Relaxed structures from a DFT study of HF adsorbed on bare rutile TiO2(110)

They can include metastable forms and reference structures, such as a clean host or a free molecule. Learned potentials proposed many of the starting structures, and made any amorphous part.

A slab (FH13O78Ti36), relaxed in r2SCAN+rVV10 with the first 54 atoms held:
128
Lattice="10.9719 0 0 3.3121 10.4601 0 0 0 27" pbc="T T F"
H 0.693 0.504 5
H 3.074 2.247 5
H 5.455 3.991 5
H 7.835 5.734 5
H 10.216 7.477 5
H 12.597 9.221 5
H 6.201 1.511 5.433
O 2.484 1.582 5.391
O 4.865 3.325 5.391
H 8.581 3.255 5.433
H 10.962 4.998 5.433
O 7.245 5.068 5.391
H 2.371 6.741 5.433
O 9.626 6.812 5.391
H 4.751 8.485 5.433
O 12.007 8.555 5.391
H 7.132 10.228 5.433
O 3.415 10.299 5.391
O 6.676 0.872 6.001
O 9.057 2.615 6.001
O 11.438 4.358 6.001
O 2.846 6.102 6.001
O 5.227 7.845 6.001
O 7.608 9.588 6.001
Ti 0 0 7.27
Ti 5.486 0 7.27
O 9.032 0.152 7.27
O 4.321 1.591 7.27
Ti 2.381 1.743 7.27
Ti 7.867 1.743 7.27
O 11.413 1.895 7.27
O 6.701 3.335 7.27
Ti 4.761 3.487 7.27
Ti 10.247 3.487 7.27
O 2.821 3.639 7.27
O 9.082 5.078 7.27
Ti 1.656 5.23 7.27
Ti 7.142 5.23 7.27
O 5.202 5.382 7.27
O 11.463 6.821 7.27
Ti 4.037 6.973 7.27
Ti 9.523 6.973 7.27
O 7.583 7.125 7.27
O 2.871 8.565 7.27
Ti 6.417 8.717 7.27
Ti 11.903 8.717 7.27
O 9.963 8.869 7.27
O 5.252 10.308 7.27
O 6.676 0.872 8.538
O 9.057 2.615 8.538
O 11.438 4.358 8.538
O 2.846 6.102 8.538
O 5.227 7.845 8.538
O 7.608 9.588 8.538
O 2.397 1.736 9.294
O 4.796 3.489 9.3
O 7.162 5.22 9.318
O 9.526 6.952 9.3
O 11.921 8.71 9.294
O 3.327 10.455 9.305
Ti 3.626 2.632 10.415
Ti 10.7 7.806 10.415
Ti 1.221 0.865 10.466
O 4.741 1.025 10.544
O 2.435 4.191 10.541
O 11.886 6.258 10.544
O 3.282 8.004 10.542
O 9.563 9.412 10.541
Ti 13.102 9.577 10.466
O 5.673 9.755 10.541
O 8.639 0.694 10.552
O 11.024 2.441 10.553
O 7.123 2.761 10.572
Ti 6.028 4.39 10.571
O 9.513 4.51 10.572
O 4.798 5.933 10.558
Ti 2.861 6.09 10.603
Ti 8.295 6.05 10.571
O 7.19 7.684 10.558
Ti 7.631 9.576 10.603
Ti 6.689 0.867 10.677
Ti 9.076 2.603 10.679
Ti 11.451 4.346 10.677
Ti 5.237 7.842 10.692
O 2.395 1.739 11.835
O 4.764 3.458 11.826
O 9.563 6.972 11.826
O 11.916 8.711 11.835
O 3.33 10.45 11.84
O 7.157 5.224 11.854
O 6.685 0.847 12.535
O 9.083 2.59 12.534
O 11.47 4.35 12.535
O 2.85 6.11 12.516
O 5.213 7.876 12.523
O 7.608 9.595 12.516
Ti 2.396 1.746 13.621
Ti 4.782 3.482 13.615
Ti 9.534 6.961 13.616
Ti 11.908 8.712 13.621
Ti 3.337 10.438 13.634
O 6.668 3.345 13.93
O 2.857 3.588 13.948
O 9.094 5.122 13.929
O 5.193 5.335 13.865
Ti 3.951 6.9 13.882
O 7.643 7.128 13.865
Ti 6.525 8.784 13.883
O 10.012 8.828 13.948
Ti 5.535 0.026 14.005
O 9.084 0.103 13.964
O 4.302 1.616 13.957
Ti 7.896 1.739 14.004
O 11.456 1.84 13.965
Ti 10.255 3.465 14.004
Ti 7.152 5.23 14.045
Ti 12.601 5.2 14.005
O 11.457 6.855 13.957
O 2.871 8.588 13.956
O 5.241 10.325 13.956
O 6.701 0.868 15.083
O 9.06 2.623 15.077
O 11.445 4.343 15.083
O 2.873 6.089 15.05
O 5.275 7.791 15.107
O 7.623 9.568 15.051
F 7.043 5.377 15.816
H 5.632 7.303 15.858

A slab (FH13O78Ti36), relaxed in r2SCAN+rVV10 with the first 54 atoms held:
128
Lattice="10.9719 0 0 3.3121 10.4601 0 0 0 27" pbc="T T F"
H 0.693 0.504 5
H 3.074 2.247 5
H 5.455 3.991 5
H 7.835 5.734 5
H 10.216 7.477 5
H 12.597 9.221 5
H 6.201 1.511 5.433
O 2.484 1.582 5.391
O 4.865 3.325 5.391
H 8.581 3.255 5.433
H 10.962 4.998 5.433
O 7.245 5.068 5.391
H 2.371 6.741 5.433
O 9.626 6.812 5.391
H 4.751 8.485 5.433
O 12.007 8.555 5.391
H 7.132 10.228 5.433
O 3.415 10.299 5.391
O 6.676 0.872 6.001
O 9.057 2.615 6.001
O 11.438 4.358 6.001
O 2.846 6.102 6.001
O 5.227 7.845 6.001
O 7.608 9.588 6.001
Ti 0 0 7.27
Ti 5.486 0 7.27
O 9.032 0.152 7.27
O 4.321 1.591 7.27
Ti 2.381 1.743 7.27
Ti 7.867 1.743 7.27
O 11.413 1.895 7.27
O 6.701 3.335 7.27
Ti 4.761 3.487 7.27
Ti 10.247 3.487 7.27
O 2.821 3.639 7.27
O 9.082 5.078 7.27
Ti 1.656 5.23 7.27
Ti 7.142 5.23 7.27
O 5.202 5.382 7.27
O 11.463 6.821 7.27
Ti 4.037 6.973 7.27
Ti 9.523 6.973 7.27
O 7.583 7.125 7.27
O 2.871 8.565 7.27
Ti 6.417 8.717 7.27
Ti 11.903 8.717 7.27
O 9.963 8.869 7.27
O 5.252 10.308 7.27
O 6.676 0.872 8.538
O 9.057 2.615 8.538
O 11.438 4.358 8.538
O 2.846 6.102 8.538
O 5.227 7.845 8.538
O 7.608 9.588 8.538
O 2.386 1.718 9.3
O 4.785 3.472 9.294
O 7.166 5.213 9.305
O 9.545 6.957 9.294
O 11.941 8.715 9.3
O 3.332 10.449 9.318
Ti 3.558 2.575 10.415
Ti 10.771 7.858 10.414
O 2.431 4.186 10.532
Ti 5.969 4.335 10.466
O 4.81 5.917 10.53
Ti 8.367 6.09 10.466
O 7.201 7.668 10.53
O 9.57 9.413 10.532
O 8.631 0.702 10.56
Ti 1.158 0.814 10.571
O 4.737 1.02 10.553
O 11.02 2.451 10.56
O 7.119 2.771 10.563
O 9.504 4.518 10.563
Ti 2.861 6.087 10.603
O 11.892 6.26 10.553
O 3.294 7.987 10.57
Ti 7.627 9.577 10.604
Ti 13.175 9.613 10.571
O 5.686 9.739 10.57
Ti 6.698 0.855 10.676
Ti 9.076 2.599 10.679
Ti 11.457 4.34 10.676
Ti 5.253 7.82 10.691
O 2.407 1.762 11.826
O 4.776 3.48 11.835
O 7.153 5.228 11.84
O 9.538 6.967 11.835
O 11.891 8.707 11.826
O 3.329 10.452 11.854
O 6.682 0.851 12.534
O 9.068 2.611 12.534
O 11.466 4.354 12.534
O 2.883 6.067 12.517
O 5.279 7.786 12.523
O 7.641 9.551 12.517
Ti 2.393 1.729 13.615
Ti 4.779 3.463 13.621
Ti 7.151 5.23 13.634
Ti 9.552 6.958 13.621
Ti 11.926 8.71 13.615
O 9.056 0.086 13.934
O 4.321 1.619 13.942
O 11.48 1.861 13.935
O 11.448 6.838 13.941
Ti 3.963 6.883 13.883
O 2.846 8.538 13.859
Ti 6.537 8.767 13.883
O 5.298 10.333 13.859
Ti 5.547 0.01 14.004
Ti 7.895 1.742 14.003
O 6.693 3.367 13.958
Ti 10.252 3.468 14.003
O 2.875 3.591 13.963
O 9.065 5.104 13.958
Ti 12.612 5.184 14.004
O 5.248 5.343 13.962
O 7.618 7.079 13.963
O 10.005 8.812 13.963
Ti 3.34 10.435 14.043
O 6.702 0.867 15.082
O 9.086 2.587 15.077
O 11.446 4.34 15.082
O 2.863 6.101 15.05
O 5.209 7.882 15.108
O 7.615 9.581 15.05
H 4.84 8.384 15.846
F 3.452 10.282 15.815

A slab (FH13O78Ti36), relaxed in r2SCAN+rVV10 with the first 54 atoms held:
128
Lattice="10.9719 0 0 3.3121 10.4601 0 0 0 27" pbc="T T F"
H 0.693 0.504 5
H 3.074 2.247 5
H 5.455 3.991 5
H 7.835 5.734 5
H 10.216 7.477 5
H 12.597 9.221 5
H 6.201 1.511 5.433
O 2.484 1.582 5.391
O 4.865 3.325 5.391
H 8.581 3.255 5.433
H 10.962 4.998 5.433
O 7.245 5.068 5.391
H 2.371 6.741 5.433
O 9.626 6.812 5.391
H 4.751 8.485 5.433
O 12.007 8.555 5.391
H 7.132 10.228 5.433
O 3.415 10.299 5.391
O 6.676 0.872 6.001
O 9.057 2.615 6.001
O 11.438 4.358 6.001
O 2.846 6.102 6.001
O 5.227 7.845 6.001
O 7.608 9.588 6.001
Ti 0 0 7.27
Ti 5.486 0 7.27
O 9.032 0.152 7.27
O 4.321 1.591 7.27
Ti 2.381 1.743 7.27
Ti 7.867 1.743 7.27
O 11.413 1.895 7.27
O 6.701 3.335 7.27
Ti 4.761 3.487 7.27
Ti 10.247 3.487 7.27
O 2.821 3.639 7.27
O 9.082 5.078 7.27
Ti 1.656 5.23 7.27
Ti 7.142 5.23 7.27
O 5.202 5.382 7.27
O 11.463 6.821 7.27
Ti 4.037 6.973 7.27
Ti 9.523 6.973 7.27
O 7.583 7.125 7.27
O 2.871 8.565 7.27
Ti 6.417 8.717 7.27
Ti 11.903 8.717 7.27
O 9.963 8.869 7.27
O 5.252 10.308 7.27
O 6.676 0.872 8.538
O 9.057 2.615 8.538
O 11.438 4.358 8.538
O 2.846 6.102 8.538
O 5.227 7.845 8.538
O 7.608 9.588 8.538
O 0.034 0.003 9.3
O 2.401 1.733 9.318
O 4.764 3.466 9.3
O 7.16 5.223 9.295
O 9.538 6.969 9.306
O 11.92 8.709 9.294
Ti 5.94 4.317 10.415
Ti 13.154 9.598 10.415
O 8.645 0.705 10.541
O 7.125 2.771 10.545
O 9.493 4.518 10.542
O 4.802 5.926 10.54
Ti 8.346 6.083 10.466
O 11.883 6.268 10.542
Ti 10.743 7.84 10.466
O 3.291 7.999 10.544
Ti 1.267 0.903 10.571
O 4.751 1.024 10.573
O 11.009 2.446 10.558
Ti 3.536 2.561 10.571
Ti 9.073 2.595 10.604
O 2.429 4.198 10.558
Ti 2.87 6.087 10.603
O 7.19 7.668 10.552
O 9.576 9.415 10.552
O 5.674 9.734 10.572
Ti 6.69 0.859 10.676
Ti 11.448 4.356 10.691
Ti 5.245 7.837 10.677
Ti 7.626 9.574 10.678
O 4.801 3.487 11.826
O 7.155 5.225 11.835
O 9.54 6.964 11.841
O 11.917 8.713 11.835
O 3.314 10.432 11.826
O 2.394 1.739 11.854
O 6.708 0.863 12.535
O 9.062 2.623 12.517
O 11.424 4.388 12.523
O 2.848 6.108 12.516
O 5.237 7.82 12.535
O 7.635 9.563 12.534
Ti 4.773 3.474 13.616
Ti 7.147 5.225 13.621
Ti 9.547 6.953 13.634
Ti 11.919 8.719 13.622
Ti 3.334 10.454 13.616
O 9.067 0.101 13.95
O 4.332 1.635 13.928
O 11.403 1.848 13.867
Ti 10.162 3.413 13.883
O 2.881 3.643 13.867
Ti 1.763 5.298 13.883
O 5.252 5.342 13.95
O 5.219 10.319 13.927
Ti 2.389 1.745 14.044
Ti 7.84 1.711 14.005
O 6.695 3.368 13.956
O 9.082 5.102 13.956
O 11.452 6.837 13.956
Ti 4.087 6.998 14.005
O 7.634 7.076 13.966
O 2.853 8.59 13.955
Ti 6.447 8.713 14.004
O 10.007 8.813 13.966
Ti 8.805 10.439 14.003
O 6.682 0.856 15.083
O 9.082 2.603 15.05
O 11.488 4.302 15.109
O 2.862 6.083 15.05
O 5.251 7.843 15.082
O 7.61 9.597 15.077
F 2.285 1.887 15.817
H 11.856 3.8 15.847

A slab (FH13O78Ti36), relaxed in r2SCAN+rVV10 with the first 54 atoms held:
128
Lattice="10.9719 0 0 3.3121 10.4601 0 0 0 27" pbc="T T F"
H 0.693 0.504 5
H 3.074 2.247 5
H 5.455 3.991 5
H 7.835 5.734 5
H 10.216 7.477 5
H 12.597 9.221 5
H 6.201 1.511 5.433
O 2.484 1.582 5.391
O 4.865 3.325 5.391
H 8.581 3.255 5.433
H 10.962 4.998 5.433
O 7.245 5.068 5.391
H 2.371 6.741 5.433
O 9.626 6.812 5.391
H 4.751 8.485 5.433
O 12.007 8.555 5.391
H 7.132 10.228 5.433
O 3.415 10.299 5.391
O 6.676 0.872 6.001
O 9.057 2.615 6.001
O 11.438 4.358 6.001
O 2.846 6.102 6.001
O 5.227 7.845 6.001
O 7.608 9.588 6.001
Ti 0 0 7.27
Ti 5.486 0 7.27
O 9.032 0.152 7.27
O 4.321 1.591 7.27
Ti 2.381 1.743 7.27
Ti 7.867 1.743 7.27
O 11.413 1.895 7.27
O 6.701 3.335 7.27
Ti 4.761 3.487 7.27
Ti 10.247 3.487 7.27
O 2.821 3.639 7.27
O 9.082 5.078 7.27
Ti 1.656 5.23 7.27
Ti 7.142 5.23 7.27
O 5.202 5.382 7.27
O 11.463 6.821 7.27
Ti 4.037 6.973 7.27
Ti 9.523 6.973 7.27
O 7.583 7.125 7.27
O 2.871 8.565 7.27
Ti 6.417 8.717 7.27
Ti 11.903 8.717 7.27
O 9.963 8.869 7.27
O 5.252 10.308 7.27
O 6.676 0.872 8.538
O 9.057 2.615 8.538
O 11.438 4.358 8.538
O 2.846 6.102 8.538
O 5.227 7.845 8.538
O 7.608 9.588 8.538
O 2.383 1.723 9.3
O 4.779 3.481 9.294
O 7.157 5.226 9.306
O 9.538 6.966 9.294
O 11.937 8.72 9.3
O 3.331 10.451 9.318
Ti 3.557 2.577 10.415
Ti 10.77 7.859 10.415
O 4.744 1.028 10.544
O 7.112 2.775 10.541
O 2.421 4.183 10.541
Ti 5.963 4.342 10.466
O 9.502 4.525 10.541
Ti 8.359 6.101 10.466
O 11.882 6.256 10.543
O 9.576 9.422 10.541
O 8.627 0.703 10.558
Ti 1.151 0.823 10.571
Ti 6.691 0.854 10.604
O 11.02 2.455 10.558
Ti 11.457 4.349 10.604
O 4.809 5.925 10.552
O 7.194 7.672 10.552
O 3.293 7.991 10.572
Ti 13.169 9.621 10.571
O 5.682 9.74 10.572
Ti 9.065 2.614 10.692
Ti 2.863 6.095 10.676
Ti 5.243 7.834 10.679
Ti 7.618 9.58 10.676
O 2.421 1.742 11.826
O 4.774 3.482 11.835
O 7.159 5.221 11.841
O 9.536 6.969 11.835
O 11.906 8.688 11.826
O 3.325 10.456 11.854
O 6.679 0.882 12.517
O 9.042 2.646 12.523
O 11.438 4.366 12.516
O 2.854 6.078 12.534
O 5.253 7.821 12.535
O 7.639 9.581 12.535
Ti 2.393 1.729 13.616
Ti 4.766 3.482 13.621
Ti 7.165 5.211 13.634
Ti 9.537 6.977 13.622
Ti 11.926 8.709 13.616
O 9.02 0.105 13.865
Ti 7.78 1.671 13.883
O 11.473 1.901 13.865
O 2.87 3.599 13.949
Ti 10.354 3.557 13.884
O 2.838 8.577 13.929
O 9.998 8.819 13.948
O 5.262 10.352 13.929
Ti 0.004 0.008 14.043
O 4.314 1.626 13.956
O 6.7 3.36 13.956
O 9.07 5.095 13.957
Ti 1.708 5.254 14.004
O 5.253 5.334 13.965
O 11.444 6.847 13.956
Ti 4.066 6.972 14.004
O 7.625 7.071 13.965
Ti 6.422 8.698 14.004
Ti 8.772 10.427 14.004
O 6.702 0.86 15.051
O 9.107 2.559 15.109
O 11.453 4.339 15.051
O 2.87 6.1 15.082
O 5.229 7.854 15.077
O 7.614 9.573 15.082
F 10.872 0.15 15.816
H 9.472 2.06 15.851

A slab (FH13O78Ti36), relaxed in r2SCAN+rVV10 with the first 54 atoms held:
128
Lattice="10.9719 0 0 3.3121 10.4601 0 0 0 27" pbc="T T F"
H 0.693 0.504 5
H 3.074 2.247 5
H 5.455 3.991 5
H 7.835 5.734 5
H 10.216 7.477 5
H 12.597 9.221 5
H 6.201 1.511 5.433
O 2.484 1.582 5.391
O 4.865 3.325 5.391
H 8.581 3.255 5.433
H 10.962 4.998 5.433
O 7.245 5.068 5.391
H 2.371 6.741 5.433
O 9.626 6.812 5.391
H 4.751 8.485 5.433
O 12.007 8.555 5.391
H 7.132 10.228 5.433
O 3.415 10.299 5.391
O 6.676 0.872 6.001
O 9.057 2.615 6.001
O 11.438 4.358 6.001
O 2.846 6.102 6.001
O 5.227 7.845 6.001
O 7.608 9.588 6.001
Ti 0 0 7.27
Ti 5.486 0 7.27
O 9.032 0.152 7.27
O 4.321 1.591 7.27
Ti 2.381 1.743 7.27
Ti 7.867 1.743 7.27
O 11.413 1.895 7.27
O 6.701 3.335 7.27
Ti 4.761 3.487 7.27
Ti 10.247 3.487 7.27
O 2.821 3.639 7.27
O 9.082 5.078 7.27
Ti 1.656 5.23 7.27
Ti 7.142 5.23 7.27
O 5.202 5.382 7.27
O 11.463 6.821 7.27
Ti 4.037 6.973 7.27
Ti 9.523 6.973 7.27
O 7.583 7.125 7.27
O 2.871 8.565 7.27
Ti 6.417 8.717 7.27
Ti 11.903 8.717 7.27
O 9.963 8.869 7.27
O 5.252 10.308 7.27
O 6.676 0.872 8.538
O 9.057 2.615 8.538
O 11.438 4.358 8.538
O 2.846 6.102 8.538
O 5.227 7.845 8.538
O 7.608 9.588 8.538
O 2.401 1.733 9.317
O 4.767 3.462 9.3
O 7.166 5.215 9.294
O 9.547 6.956 9.305
O 11.926 8.7 9.294
O 3.349 10.459 9.3
Ti 5.935 4.323 10.415
Ti 13.149 9.606 10.415
O 8.638 0.696 10.531
O 4.812 5.929 10.532
Ti 8.347 6.082 10.466
O 7.191 7.66 10.53
Ti 10.744 7.838 10.466
O 9.582 9.411 10.53
Ti 1.27 0.9 10.571
Ti 6.693 0.865 10.604
O 4.754 1.022 10.57
O 11.012 2.445 10.56
Ti 3.537 2.559 10.571
O 7.118 2.763 10.553
O 2.429 4.194 10.56
O 9.499 4.514 10.563
O 11.885 6.261 10.563
Ti 5.238 7.834 10.604
O 3.301 8.003 10.553
O 5.674 9.73 10.569
Ti 9.078 2.602 10.677
Ti 11.455 4.346 10.678
Ti 2.863 6.085 10.676
Ti 7.632 9.565 10.691
O 4.787 3.505 11.826
O 7.157 5.223 11.835
O 9.534 6.971 11.84
O 11.919 8.71 11.835
O 14.273 10.45 11.826
O 2.397 1.735 11.854
O 6.709 0.834 12.516
O 9.063 2.595 12.534
O 11.448 4.355 12.534
O 2.874 6.098 12.534
O 5.263 7.81 12.517
O 7.659 9.53 12.523
Ti 4.773 3.472 13.615
Ti 7.16 5.207 13.621
Ti 9.532 6.974 13.634
Ti 11.932 8.702 13.621
Ti 3.334 10.453 13.615
Ti 5.606 0.051 13.883
O 4.366 1.616 13.859
O 11.437 1.829 13.934
O 6.702 3.363 13.942
O 2.889 3.604 13.934
O 2.857 8.582 13.942
Ti 6.344 8.627 13.883
O 5.226 10.281 13.859
O 9.073 0.095 13.962
Ti 2.408 1.719 14.045
Ti 7.928 1.753 14.005
Ti 10.275 3.486 14.003
O 9.074 5.111 13.959
Ti 1.661 5.212 14.003
O 5.255 5.334 13.962
O 11.446 6.848 13.959
Ti 4.021 6.927 14.005
O 7.628 7.087 13.962
O 9.998 8.822 13.962
O 6.683 0.864 15.05
O 9.083 2.61 15.082
O 11.468 4.329 15.076
O 2.854 6.084 15.082
O 5.244 7.844 15.05
O 7.59 9.625 15.109
F 2.52 1.566 15.817
H 7.218 10.132 15.841
